Relaxed structures from a DFT study of RhH(PF3)2 adsorbed on Si-terminated MnP-type RhSi(011) (axes b < a < c)

They can include metastable forms and reference structures, such as a clean host or a free molecule. Learned potentials proposed many of the starting structures, and made any amorphous part.

A slab (F6HP2Rh49Si48), relaxed in rev-vdW-DF2 with the first 48 atoms held:
106
Lattice="13.2151 0 0 -5.5688 11.9845 0 0 0 25" pbc="T T F"
Si 12.645 1.027 6
Si 5.431 1.414 6
Si 7.949 4.023 6
Si 0.735 4.41 6
Si 3.253 7.019 6
Si 9.255 7.406 6
Si -1.443 10.016 6
Si 4.559 10.403 6
Rh 10.353 0.718 6.726
Rh 1.421 2.201 6.726
Rh 5.657 3.714 6.726
Rh 9.94 5.197 6.726
Rh 0.961 6.71 6.726
Rh 5.244 8.194 6.726
Rh -3.735 9.707 6.726
Rh 0.548 11.19 6.726
Rh 3.475 0.243 6.992
Rh 7.711 1.756 6.992
Rh -1.221 3.239 6.992
Rh 3.015 4.752 6.992
Rh 7.298 6.235 6.992
Rh -1.681 7.748 6.992
Rh 2.602 9.231 6.992
Rh 6.838 10.744 6.992
Si 3.701 2.543 7.718
Si 9.702 2.93 7.718
Si -0.995 5.539 7.718
Si 5.006 5.926 7.718
Si 7.524 8.535 7.718
Si 0.31 8.922 7.718
Si 2.828 11.531 7.718
Si -4.386 11.918 7.718
Si 0.161 2.173 8.795
Si 6.162 2.559 8.795
Si 8.68 5.169 8.795
Si 1.466 5.556 8.795
Si 3.984 8.165 8.795
Si -3.23 8.552 8.795
Si -0.712 11.161 8.795
Si 5.289 11.548 8.795
Rh 6.848 0.35 9.521
Rh 11.084 1.863 9.521
Rh 2.152 3.346 9.521
Rh 6.388 4.859 9.521
Rh -2.544 6.343 9.521
Rh 1.692 7.856 9.521
Rh 5.975 9.339 9.521
Rh -3.004 10.852 9.521
Rh 4.226 1.393 9.73
Rh 8.438 2.917 9.727
Rh -0.471 4.395 9.735
Rh 3.742 5.918 9.733
Rh 8.047 7.387 9.733
Rh -0.951 8.924 9.735
Rh 3.357 10.38 9.72
Rh 7.567 11.909 9.732
Si 9.112 0.709 10.47
Si 1.931 1.081 10.477
Si 4.429 3.702 10.475
Si 10.445 4.08 10.484
Si -0.277 6.71 10.491
Si 5.751 7.072 10.475
Si 8.247 9.696 10.478
Si 1.067 10.088 10.454
Si 4.729 9.439 11.636
Si 5.636 0.406 11.687
Si 11.7 0.792 11.668
Si 0.911 3.445 11.662
Si 7.007 3.772 11.661
Si 9.436 6.442 11.668
Si 2.263 6.792 11.693
Si -2.401 9.75 11.661
Rh 3.311 0.152 12.242
Rh 3.008 4.566 12.249
Rh 2.432 9.141 12.177
Rh 7.7 1.558 12.251
Rh -1.393 3.155 12.258
Rh 7.129 6.149 12.252
Rh -1.697 7.533 12.265
Rh 6.829 10.56 12.251
Rh -0.185 10.081 12.421
Rh 0.715 1.157 12.497
Rh 5.013 2.617 12.483
Rh 9.226 4.151 12.501
Rh 0.31 5.617 12.481
Rh 4.526 7.144 12.485
Rh 8.823 8.621 12.497
Rh 4.132 11.613 12.456
Si 9.918 1.929 13.05
Si 2.714 2.331 13.035
Si 5.233 4.929 13.032
Si 6.52 8.325 13.032
Si -4.157 10.928 13.042
Si -1.997 5.33 13.071
Si 0.505 7.898 13.249
Si 1.839 11.336 13.207
Rh 1.334 9.638 14.717
H 0.814 7.93 14.897
F 4.437 10.363 15.576
F 5.111 0.197 15.798
P 3.172 9.467 15.911
F 3.922 8.073 15.979
F -1.634 10.12 16.001
P -0.142 10.644 15.992
F 3.129 9.754 17.464
F 0.078 10.68 17.557

A slab (F6HP2Rh49Si48), relaxed in rev-vdW-DF2 with the first 48 atoms held:
106
Lattice="13.2151 0 0 -5.5688 11.9845 0 0 0 25" pbc="T T F"
Si 12.645 1.027 6
Si 5.431 1.414 6
Si 7.949 4.023 6
Si 0.735 4.41 6
Si 3.253 7.019 6
Si 9.255 7.406 6
Si -1.443 10.016 6
Si 4.559 10.403 6
Rh 10.353 0.718 6.726
Rh 1.421 2.201 6.726
Rh 5.657 3.714 6.726
Rh 9.94 5.197 6.726
Rh 0.961 6.71 6.726
Rh 5.244 8.194 6.726
Rh -3.735 9.707 6.726
Rh 0.548 11.19 6.726
Rh 3.475 0.243 6.992
Rh 7.711 1.756 6.992
Rh -1.221 3.239 6.992
Rh 3.015 4.752 6.992
Rh 7.298 6.235 6.992
Rh -1.681 7.748 6.992
Rh 2.602 9.231 6.992
Rh 6.838 10.744 6.992
Si 3.701 2.543 7.718
Si 9.702 2.93 7.718
Si -0.995 5.539 7.718
Si 5.006 5.926 7.718
Si 7.524 8.535 7.718
Si 0.31 8.922 7.718
Si 2.828 11.531 7.718
Si -4.386 11.918 7.718
Si 0.161 2.173 8.795
Si 6.162 2.559 8.795
Si 8.68 5.169 8.795
Si 1.466 5.556 8.795
Si 3.984 8.165 8.795
Si -3.23 8.552 8.795
Si -0.712 11.161 8.795
Si 5.289 11.548 8.795
Rh 6.848 0.35 9.521
Rh 11.084 1.863 9.521
Rh 2.152 3.346 9.521
Rh 6.388 4.859 9.521
Rh -2.544 6.343 9.521
Rh 1.692 7.856 9.521
Rh 5.975 9.339 9.521
Rh -3.004 10.852 9.521
Rh 4.222 1.391 9.727
Rh 8.44 2.921 9.733
Rh -0.472 4.39 9.732
Rh 3.748 5.919 9.735
Rh 8.057 7.392 9.735
Rh -0.954 8.914 9.73
Rh 3.354 10.382 9.733
Rh 7.563 11.912 9.72
Si 9.122 0.705 10.474
Si 1.936 1.071 10.47
Si 4.431 3.701 10.484
Si 10.45 4.075 10.478
Si -0.269 6.7 10.477
Si 5.765 7.071 10.491
Si 8.263 9.712 10.455
Si 1.055 10.07 10.475
Si 11.7 0.776 11.636
Si 5.6 0.453 11.661
Si 0.921 3.455 11.668
Si 6.998 3.782 11.668
Si 9.417 6.426 11.66
Si 2.304 6.772 11.662
Si 4.77 9.408 11.693
Si -2.443 9.777 11.687
Rh -1.693 7.561 12.242
Rh 2.438 9.146 12.248
Rh 6.829 10.551 12.176
Rh 3.3 0.149 12.252
Rh 7.705 1.566 12.252
Rh -1.384 3.153 12.251
Rh 3.012 4.561 12.258
Rh 7.111 6.13 12.265
Rh 8.785 8.575 12.422
Rh 0.708 1.151 12.456
Rh 5.01 2.626 12.5
Rh 9.233 4.144 12.497
Rh 0.311 5.63 12.497
Rh 4.528 7.143 12.482
Rh -0.176 10.142 12.482
Rh 4.135 11.609 12.483
Si 9.935 1.93 13.031
Si 2.703 2.317 13.049
Si -1.989 5.33 13.042
Si 0.534 7.938 13.035
Si 1.828 11.318 13.032
Si 5.239 4.929 13.07
Si -4.146 10.939 13.209
Si 6.514 8.28 13.251
Rh 7.74 9.768 14.719
H 6.417 8.57 14.902
F 12.638 0.903 15.562
F -2.411 9.204 15.794
P 6.795 11.363 15.9
F 9.411 7.288 16.044
P -3.941 8.863 16.003
F 5.214 11.446 15.953
F 7.06 11.453 17.455
F -3.991 9.11 17.564

A slab (F6HP2Rh49Si48), relaxed in rev-vdW-DF2 with the first 48 atoms held:
106
Lattice="13.2151 0 0 -5.5688 11.9845 0 0 0 25" pbc="T T F"
Si 12.645 1.027 6
Si 5.431 1.414 6
Si 7.949 4.023 6
Si 0.735 4.41 6
Si 3.253 7.019 6
Si 9.255 7.406 6
Si -1.443 10.016 6
Si 4.559 10.403 6
Rh 10.353 0.718 6.726
Rh 1.421 2.201 6.726
Rh 5.657 3.714 6.726
Rh 9.94 5.197 6.726
Rh 0.961 6.71 6.726
Rh 5.244 8.194 6.726
Rh -3.735 9.707 6.726
Rh 0.548 11.19 6.726
Rh 3.475 0.243 6.992
Rh 7.711 1.756 6.992
Rh -1.221 3.239 6.992
Rh 3.015 4.752 6.992
Rh 7.298 6.235 6.992
Rh -1.681 7.748 6.992
Rh 2.602 9.231 6.992
Rh 6.838 10.744 6.992
Si 3.701 2.543 7.718
Si 9.702 2.93 7.718
Si -0.995 5.539 7.718
Si 5.006 5.926 7.718
Si 7.524 8.535 7.718
Si 0.31 8.922 7.718
Si 2.828 11.531 7.718
Si -4.386 11.918 7.718
Si 0.161 2.173 8.795
Si 6.162 2.559 8.795
Si 8.68 5.169 8.795
Si 1.466 5.556 8.795
Si 3.984 8.165 8.795
Si -3.23 8.552 8.795
Si -0.712 11.161 8.795
Si 5.289 11.548 8.795
Rh 6.848 0.35 9.521
Rh 11.084 1.863 9.521
Rh 2.152 3.346 9.521
Rh 6.388 4.859 9.521
Rh -2.544 6.343 9.521
Rh 1.692 7.856 9.521
Rh 5.975 9.339 9.521
Rh -3.004 10.852 9.521
Rh -0.479 4.389 9.732
Rh 3.747 5.921 9.726
Rh -0.949 8.912 9.738
Rh 3.347 10.382 9.728
Rh 7.568 11.904 9.733
Rh 4.242 1.426 9.772
Rh 8.436 2.903 9.756
Rh 8.043 7.387 9.753
Si 9.13 0.692 10.494
Si 1.928 1.085 10.475
Si 4.418 3.737 10.48
Si 10.435 4.082 10.497
Si -0.267 6.696 10.48
Si 5.75 7.08 10.494
Si 8.248 9.701 10.484
Si 1.06 10.068 10.476
Si 5.628 0.428 11.643
Si 7.024 3.795 11.588
Si 11.712 0.789 11.65
Si 0.921 3.456 11.659
Si 9.442 6.45 11.656
Si 2.311 6.779 11.659
Si 4.75 9.469 11.66
Si -2.382 9.778 11.663
Rh 3.312 0.16 12.253
Rh -1.386 3.17 12.254
Rh 3.023 4.571 12.265
Rh 7.135 6.135 12.282
Rh -1.679 7.566 12.263
Rh 2.45 9.154 12.255
Rh 6.839 10.572 12.277
Rh 7.669 1.588 12.415
Rh 0.717 1.168 12.496
Rh 5.035 2.595 12.459
Rh 0.321 5.628 12.502
Rh 4.528 7.167 12.5
Rh 8.837 8.628 12.49
Rh -0.15 10.147 12.501
Rh 4.139 11.644 12.529
Rh 9.236 4.164 12.608
Si 2.718 2.341 13.04
Si 0.55 7.933 13.042
Si 6.529 8.332 13.05
Si -4.146 10.937 13.048
Si 9.993 1.944 13.064
Si -1.975 5.343 13.06
Si 1.849 11.294 13.073
Si 5.145 5.009 13.183
H 7.439 2.046 14.04
Rh 6.883 3.794 14.2
F 8.908 6.37 15.207
P 8.26 4.952 15.48
F 5.213 1.394 15.668
P 5.668 2.901 15.798
F 9.525 4.241 16.115
F 4.274 3.512 16.217
F 7.582 5.376 16.854
F 6.297 2.794 17.241

A slab (F6HP2Rh49Si48), relaxed in rev-vdW-DF2 with the first 48 atoms held:
106
Lattice="13.2151 0 0 -5.5688 11.9845 0 0 0 25" pbc="T T F"
Si 12.645 1.027 6
Si 5.431 1.414 6
Si 7.949 4.023 6
Si 0.735 4.41 6
Si 3.253 7.019 6
Si 9.255 7.406 6
Si -1.443 10.016 6
Si 4.559 10.403 6
Rh 10.353 0.718 6.726
Rh 1.421 2.201 6.726
Rh 5.657 3.714 6.726
Rh 9.94 5.197 6.726
Rh 0.961 6.71 6.726
Rh 5.244 8.194 6.726
Rh -3.735 9.707 6.726
Rh 0.548 11.19 6.726
Rh 3.475 0.243 6.992
Rh 7.711 1.756 6.992
Rh -1.221 3.239 6.992
Rh 3.015 4.752 6.992
Rh 7.298 6.235 6.992
Rh -1.681 7.748 6.992
Rh 2.602 9.231 6.992
Rh 6.838 10.744 6.992
Si 3.701 2.543 7.718
Si 9.702 2.93 7.718
Si -0.995 5.539 7.718
Si 5.006 5.926 7.718
Si 7.524 8.535 7.718
Si 0.31 8.922 7.718
Si 2.828 11.531 7.718
Si -4.386 11.918 7.718
Si 0.161 2.173 8.795
Si 6.162 2.559 8.795
Si 8.68 5.169 8.795
Si 1.466 5.556 8.795
Si 3.984 8.165 8.795
Si -3.23 8.552 8.795
Si -0.712 11.161 8.795
Si 5.289 11.548 8.795
Rh 6.848 0.35 9.521
Rh 11.084 1.863 9.521
Rh 2.152 3.346 9.521
Rh 6.388 4.859 9.521
Rh -2.544 6.343 9.521
Rh 1.692 7.856 9.521
Rh 5.975 9.339 9.521
Rh -3.004 10.852 9.521
Rh 4.226 1.393 9.733
Rh 8.435 2.924 9.723
Rh -0.473 4.388 9.725
Rh 3.745 5.918 9.734
Rh 8.047 7.386 9.733
Rh -0.948 8.915 9.736
Rh 3.361 10.388 9.734
Rh 7.565 11.911 9.729
Si 9.131 0.724 10.453
Si 1.926 1.082 10.474
Si 4.426 3.703 10.473
Si 10.457 4.068 10.466
Si -0.265 6.697 10.484
Si 5.754 7.07 10.48
Si 8.25 9.697 10.476
Si 1.067 10.069 10.496
Si 7.001 3.771 11.639
Si 5.641 0.423 11.683
Si 11.644 0.793 11.696
Si 0.905 3.45 11.659
Si 9.44 6.449 11.67
Si 2.303 6.776 11.669
Si 4.722 9.421 11.659
Si -2.39 9.768 11.663
Rh 3.309 0.157 12.244
Rh 7.711 1.567 12.194
Rh -1.393 3.15 12.241
Rh 6.827 10.558 12.24
Rh 3.009 4.561 12.254
Rh 7.137 6.147 12.254
Rh -1.685 7.556 12.257
Rh 2.416 9.126 12.264
Rh 9.225 4.143 12.449
Rh 4.096 11.578 12.413
Rh 0.697 1.154 12.484
Rh 5.005 2.619 12.478
Rh 0.312 5.622 12.501
Rh 4.538 7.14 12.499
Rh 8.831 8.626 12.495
Rh -0.167 10.142 12.495
Si 2.698 2.329 13.031
Si 5.239 4.925 13.035
Si 6.532 8.325 13.039
Si -4.161 10.934 13.034
Si -1.997 5.308 13.053
Si 0.54 7.923 13.068
Si 9.937 1.947 13.22
Si 1.81 11.273 13.243
Rh 8.513 0.654 14.728
H 9.911 1.784 14.883
F 5.422 1.454 15.551
P 6.956 1.7 15.865
F 6.912 3.285 15.862
F 5.169 10.534 15.906
P 3.715 11.118 16.115
F 2.955 9.743 16.282
F 6.868 1.495 17.431
F 3.848 11.471 17.648

A slab (F6HP2Rh49Si48), relaxed in rev-vdW-DF2 with the first 48 atoms held:
106
Lattice="13.2151 0 0 -5.5688 11.9845 0 0 0 25" pbc="T T F"
Si 12.645 1.027 6
Si 5.431 1.414 6
Si 7.949 4.023 6
Si 0.735 4.41 6
Si 3.253 7.019 6
Si 9.255 7.406 6
Si -1.443 10.016 6
Si 4.559 10.403 6
Rh 10.353 0.718 6.726
Rh 1.421 2.201 6.726
Rh 5.657 3.714 6.726
Rh 9.94 5.197 6.726
Rh 0.961 6.71 6.726
Rh 5.244 8.194 6.726
Rh -3.735 9.707 6.726
Rh 0.548 11.19 6.726
Rh 3.475 0.243 6.992
Rh 7.711 1.756 6.992
Rh -1.221 3.239 6.992
Rh 3.015 4.752 6.992
Rh 7.298 6.235 6.992
Rh -1.681 7.748 6.992
Rh 2.602 9.231 6.992
Rh 6.838 10.744 6.992
Si 3.701 2.543 7.718
Si 9.702 2.93 7.718
Si -0.995 5.539 7.718
Si 5.006 5.926 7.718
Si 7.524 8.535 7.718
Si 0.31 8.922 7.718
Si 2.828 11.531 7.718
Si -4.386 11.918 7.718
Si 0.161 2.173 8.795
Si 6.162 2.559 8.795
Si 8.68 5.169 8.795
Si 1.466 5.556 8.795
Si 3.984 8.165 8.795
Si -3.23 8.552 8.795
Si -0.712 11.161 8.795
Si 5.289 11.548 8.795
Rh 6.848 0.35 9.521
Rh 11.084 1.863 9.521
Rh 2.152 3.346 9.521
Rh 6.388 4.859 9.521
Rh -2.544 6.343 9.521
Rh 1.692 7.856 9.521
Rh 5.975 9.339 9.521
Rh -3.004 10.852 9.521
Rh 4.222 1.397 9.738
Rh -0.469 4.395 9.726
Rh 3.746 5.912 9.728
Rh 3.347 10.382 9.733
Rh 7.569 11.902 9.732
Rh 8.461 2.95 9.772
Rh 8.033 7.375 9.757
Rh -0.949 8.909 9.753
Si 9.127 0.708 10.475
Si 1.926 1.081 10.48
Si 4.425 3.706 10.476
Si 10.483 4.083 10.48
Si -0.262 6.699 10.494
Si 5.736 7.073 10.494
Si 8.261 9.685 10.498
Si 1.063 10.07 10.484
Si 6.972 3.786 11.643
Si 9.437 6.471 11.588
Si 5.611 0.462 11.663
Si 11.701 0.793 11.659
Si 0.914 3.454 11.659
Si 2.326 6.8 11.66
Si 4.736 9.456 11.65
Si -2.389 9.782 11.656
Rh 3.309 0.166 12.263
Rh 7.705 1.573 12.253
Rh -1.389 3.169 12.264
Rh 3.009 4.581 12.255
Rh -1.703 7.557 12.283
Rh 2.446 9.158 12.276
Rh 6.846 10.565 12.255
Rh 7.164 6.125 12.416
Rh 0.709 1.164 12.502
Rh 5.005 2.642 12.501
Rh 9.188 4.162 12.458
Rh 0.332 5.628 12.499
Rh 4.556 7.162 12.529
Rh -0.159 10.152 12.489
Rh 4.144 11.628 12.496
Rh 8.84 8.632 12.607
Si 9.933 1.953 13.039
Si 2.703 2.343 13.042
Si 0.546 7.934 13.05
Si 1.837 11.334 13.048
Si 5.203 4.937 13.073
Si 6.507 8.384 13.064
Si -4.151 10.946 13.061
Si -1.884 5.277 13.185
H 7.673 6.108 14.042
Rh 9.496 6.339 14.203
F -2.232 9.256 15.218
P -3.244 8.07 15.49
F 8.02 3.809 15.663
P 9.188 4.863 15.801
F 8.794 8.917 16.127
F 10.332 3.863 16.233
F -2.572 7.63 16.861
F 8.81 5.389 17.239
